Relaxed crystal structures

NaBaGdWO6 (F-43m), relaxed in r2SCAN:
{"group": "F-43m", "cell": {"a": 8.367}, "sites": [["Na", "4a", 0, 0, 0], ["Ba", "4b", 0.5, 0.5, 0.5], ["Gd", "4c", 0.25, 0.25, 0.25], ["W", "4d", 0.75, 0.75, 0.75], ["O", "24g", 0.5204, 0.25, 0.25]]}

BaSrCaWO6 (F-43m), relaxed in r2SCAN:
{"group": "F-43m", "cell": {"a": 8.336}, "sites": [["Sr", "4a", 0, 0, 0], ["Ba", "4b", 0.5, 0.5, 0.5], ["Ca", "4c", 0.25, 0.25, 0.25], ["W", "4d", 0.75, 0.75, 0.75], ["O", "24g", 0.52, 0.25, 0.25]]}

CsBaBiWO6 (F-43m), relaxed in r2SCAN:
{"group": "F-43m", "cell": {"a": 8.589}, "sites": [["Cs", "4a", 0, 0, 0], ["Ba", "4b", 0.5, 0.5, 0.5], ["Bi", "4c", 0.25, 0.25, 0.25], ["W", "4d", 0.75, 0.75, 0.75], ["O", "24g", 0.5253, 0.25, 0.25]]}

TlBaLaWO6 (F-43m), relaxed in r2SCAN:
{"group": "F-43m", "cell": {"a": 8.619}, "sites": [["Tl", "4a", 0, 0, 0], ["Ba", "4b", 0.5, 0.5, 0.5], ["La", "4c", 0.25, 0.25, 0.25], ["W", "4d", 0.75, 0.75, 0.75], ["O", "24g", 0.5266, 0.25, 0.25]]}

Ba2SrWO6 (F-43m), relaxed in r2SCAN:
{"group": "F-43m", "cell": {"a": 8.811}, "sites": [["Sr", "4a", 0, 0, 0], ["Ba", "4b", 0.5, 0.5, 0.5], ["Ba", "4c", 0.25, 0.25, 0.25], ["W", "4d", 0.75, 0.75, 0.75], ["O", "24g", 0.5325, 0.25, 0.25]]}

CsSrLaWO6 (F-43m), relaxed in r2SCAN:
{"group": "F-43m", "cell": {"a": 8.634}, "sites": [["Cs", "4a", 0, 0, 0], ["Sr", "4b", 0.5, 0.5, 0.5], ["La", "4c", 0.25, 0.25, 0.25], ["W", "4d", 0.75, 0.75, 0.75], ["O", "24g", 0.5267, 0.25, 0.25]]}
